Relaxed structures from a DFT study of one Cl atom on free-standing graphene with a six-atom hole (one ring) whose 6 rim atoms are replaced by N

They can include metastable forms, forms that only their symmetry keeps from distorting, and reference structures, such as a clean host or a free molecule. Many lattices were held, and may come from another functional. Learned potentials proposed many of the starting structures, and made any amorphous part.

A sheet (60 C, 1 Cl and 6 N atoms, net moment 1 μB), relaxed in r2SCAN+rVV10:
67
Lattice="14.7365 0 0 -7.3683 12.7622 0 0 0 14" pbc="T T F"
C 6.13 0.727 5.636
C 8.604 0.727 5.642
C 3.616 0.764 5.626
C 11.118 0.763 5.641
N 2.458 1.44 5.622
C 4.885 1.432 5.631
C 7.366 1.432 5.639
C 9.847 1.432 5.642
N 12.277 1.438 5.637
C 2.451 2.781 5.623
C 4.896 2.849 5.629
C 9.837 2.848 5.64
C 12.283 2.78 5.636
N -0.001 2.86 5.627
C 7.368 2.857 5.638
C -1.167 3.525 5.632
C 1.163 3.525 5.624
C 3.665 3.547 5.623
C 11.069 3.546 5.638
C 6.136 3.567 5.633
C 8.597 3.564 5.638
C -1.222 4.958 5.633
C 1.22 4.959 5.625
C 3.677 4.977 5.62
C 6.139 4.983 5.632
C 8.595 4.982 5.636
C 11.058 4.976 5.638
C -2.455 5.683 5.636
C -0.001 5.676 5.63
C 2.452 5.684 5.622
C 4.904 5.695 5.622
C 7.368 5.695 5.634
C 9.829 5.695 5.639
C -2.463 7.106 5.636
C -0.001 7.108 5.631
C 2.461 7.107 5.622
C 4.909 7.115 5.628
C 7.372 7.121 5.644
C 9.821 7.118 5.637
C -3.692 7.824 5.635
C -1.229 7.819 5.635
C 1.226 7.819 5.629
C 3.689 7.824 5.623
C 8.588 7.841 5.639
C -1.231 9.238 5.636
C 1.229 9.238 5.635
C -3.704 9.254 5.633
C 3.702 9.255 5.638
C 6.205 9.287 5.649
C 8.532 9.276 5.631
C -0.001 9.944 5.638
N 7.364 9.945 5.621
C -4.92 10.018 5.627
C -2.472 9.953 5.634
C 2.47 9.953 5.639
C 4.914 10.024 5.646
N -4.912 11.363 5.622
C -2.482 11.369 5.633
C -0.001 11.37 5.64
C 2.48 11.37 5.643
N 4.907 11.363 5.644
C -3.755 12.038 5.627
C 3.748 12.039 5.644
C -1.239 12.075 5.637
C 1.235 12.075 5.642
C 6.145 7.84 5.674
Cl 6.09 7.942 8.38

A sheet (60 C, 1 Cl and 6 N atoms, net moment 1 μB), relaxed in r2SCAN+rVV10:
67
Lattice="14.7365 0 0 -7.3683 12.7622 0 0 0 14" pbc="T T F"
C 3.616 0.744 5.931
C 6.131 0.707 5.939
C 8.603 0.705 5.943
N 2.458 1.42 5.927
C 4.886 1.412 5.936
C 7.367 1.41 5.937
C 9.848 1.41 5.948
N -0.001 2.842 5.945
C 2.451 2.761 5.936
C 4.897 2.828 5.938
C 7.368 2.836 5.937
C 9.839 2.827 5.946
C 1.164 3.505 5.948
C 3.666 3.527 5.942
C 6.138 3.543 5.938
C 8.599 3.543 5.94
C 11.071 3.528 5.948
C 6.141 4.962 5.94
C 8.596 4.962 5.937
C 11.059 4.959 5.943
C 4.906 5.675 5.948
C 7.368 5.674 5.938
C 9.83 5.676 5.937
C 7.368 7.106 5.938
C 9.821 7.099 5.938
C -3.691 7.806 5.944
C 6.146 7.823 5.942
C 8.588 7.824 5.936
C -3.703 9.236 5.941
C 6.203 9.258 5.936
C 8.532 9.258 5.93
C -2.472 9.935 5.947
N 7.367 9.923 5.926
C -4.917 10.002 5.931
C 4.915 10.001 5.948
N -4.911 11.343 5.925
N 4.906 11.341 5.945
C -2.483 11.35 5.942
C -3.752 12.019 5.931
C -1.238 12.055 5.945
C 11.108 0.732 5.987
N 12.257 1.431 6.038
C 12.288 2.775 5.987
C -1.164 3.51 5.974
C -1.222 4.941 5.971
C 1.22 4.939 5.963
C 3.678 4.957 5.951
C -2.454 5.666 5.958
C 0 5.657 5.967
C 2.453 5.664 5.961
C -2.463 7.088 5.955
C -0.001 7.089 5.966
C 2.461 7.087 5.965
C 4.914 7.098 5.951
C -1.228 7.8 5.961
C 1.226 7.8 5.967
C 3.689 7.805 5.961
C -1.231 9.218 5.957
C 1.228 9.218 5.966
C 3.7 9.235 5.963
C -0.002 9.925 5.961
C 2.468 9.933 5.967
C 2.477 11.349 5.971
C -0.002 11.35 5.955
C 3.746 12.015 5.974
C 1.234 12.054 5.958
Cl 13.391 0.776 8.075

A sheet (60 C, 1 Cl and 6 N atoms, net moment 1 μB), relaxed in r2SCAN+rVV10:
67
Lattice="14.7365 0 0 -7.3683 12.7622 0 0 0 14" pbc="T T F"
N 2.458 1.442 5.944
N -0.002 2.862 5.946
C 6.13 0.73 5.971
C 8.603 0.73 5.972
C 3.616 0.766 5.955
C 11.118 0.766 5.958
C 4.886 1.435 5.962
C 7.367 1.435 5.969
C 9.848 1.435 5.964
N 12.277 1.442 5.951
C 2.451 2.783 5.95
C 12.282 2.784 5.954
C 4.897 2.851 5.959
C 7.367 2.861 5.963
C 9.837 2.851 5.961
C -1.166 3.527 5.953
C 1.163 3.527 5.952
C 3.665 3.55 5.958
C 11.069 3.55 5.959
C 6.137 3.568 5.961
C 8.597 3.568 5.962
C -1.222 4.961 5.964
C 1.219 4.961 5.963
C 3.676 4.98 5.962
C 6.139 4.987 5.961
C 8.594 4.987 5.962
C 11.057 4.98 5.963
C -2.455 5.687 5.968
C -0.002 5.678 5.97
C 2.451 5.687 5.967
C 4.904 5.699 5.961
C 7.367 5.7 5.965
C 9.829 5.699 5.963
C -2.462 7.109 5.979
C -0.002 7.111 5.98
C 2.459 7.109 5.978
C 4.911 7.122 5.966
C 7.367 7.131 5.971
C 9.823 7.122 5.968
C -3.69 7.828 5.982
C -1.228 7.822 5.984
C 1.225 7.822 5.984
C 3.687 7.828 5.981
C 6.144 7.847 5.971
C 8.59 7.847 5.972
C -1.231 9.241 5.988
C 1.228 9.241 5.988
C -3.701 9.257 5.993
C 3.697 9.257 5.992
C 6.187 9.277 6.005
C 8.546 9.277 6.006
C -0.002 9.948 5.989
C -4.912 10.023 5.993
C -2.47 9.957 5.989
C 2.467 9.957 5.989
C 4.909 10.023 5.993
N -4.909 11.364 5.962
C -2.482 11.373 5.983
C -0.002 11.374 5.986
C 2.479 11.373 5.984
N 4.906 11.364 5.964
C -3.752 12.042 5.966
C 3.749 12.041 5.968
C -1.238 12.078 5.981
C 1.235 12.079 5.982
N 7.366 9.923 6.053
Cl 7.38 11.297 8.055

A sheet (60 C, 1 Cl and 6 N atoms, net moment 1 μB), relaxed in r2SCAN+rVV10:
67
Lattice="14.7365 0 0 -7.3683 12.7622 0 0 0 14" pbc="T T F"
C 6.121 0.72 5.633
C 8.595 0.72 5.64
C 3.607 0.757 5.624
C 11.109 0.756 5.641
N 2.449 1.433 5.62
C 4.877 1.425 5.629
C 7.357 1.425 5.637
C 9.838 1.425 5.64
N 12.268 1.431 5.638
C 2.443 2.774 5.623
C 4.888 2.841 5.629
C 9.828 2.841 5.638
C 12.274 2.773 5.635
N -0.009 2.853 5.627
C 7.359 2.85 5.636
C -1.175 3.518 5.631
C 1.155 3.518 5.625
C 3.656 3.54 5.625
C 11.06 3.539 5.637
C 6.128 3.559 5.634
C 8.588 3.557 5.637
C -1.231 4.951 5.632
C 1.211 4.952 5.626
C 3.668 4.97 5.623
C 6.13 4.976 5.634
C 8.587 4.975 5.635
C 11.049 4.969 5.636
C -2.464 5.676 5.634
C -0.01 5.669 5.629
C 2.443 5.677 5.625
C 4.895 5.688 5.627
C 7.359 5.687 5.635
C 9.82 5.688 5.636
C -2.472 7.099 5.633
C -0.01 7.101 5.63
C 2.452 7.1 5.626
C 4.9 7.108 5.633
C 7.363 7.114 5.644
C 9.812 7.111 5.634
C -3.701 7.817 5.632
C -1.238 7.812 5.632
C 1.217 7.812 5.63
C 3.681 7.817 5.628
C 8.579 7.834 5.637
C -3.713 9.246 5.629
C -1.24 9.231 5.633
C 1.22 9.231 5.635
C 3.693 9.248 5.641
C 8.523 9.269 5.629
C -2.481 9.946 5.63
C -0.01 9.937 5.635
C 2.461 9.946 5.64
N 7.355 9.938 5.621
C -4.929 10.011 5.624
C 4.905 10.017 5.648
N -4.921 11.356 5.619
C -2.491 11.362 5.629
C -0.01 11.363 5.637
C 2.471 11.363 5.643
N 4.898 11.356 5.645
C -3.764 12.03 5.623
C 3.739 12.032 5.644
C -1.248 12.068 5.633
C 1.226 12.068 5.64
C 6.136 7.833 5.678
C 6.196 9.28 5.651
Cl 6.108 7.981 8.381
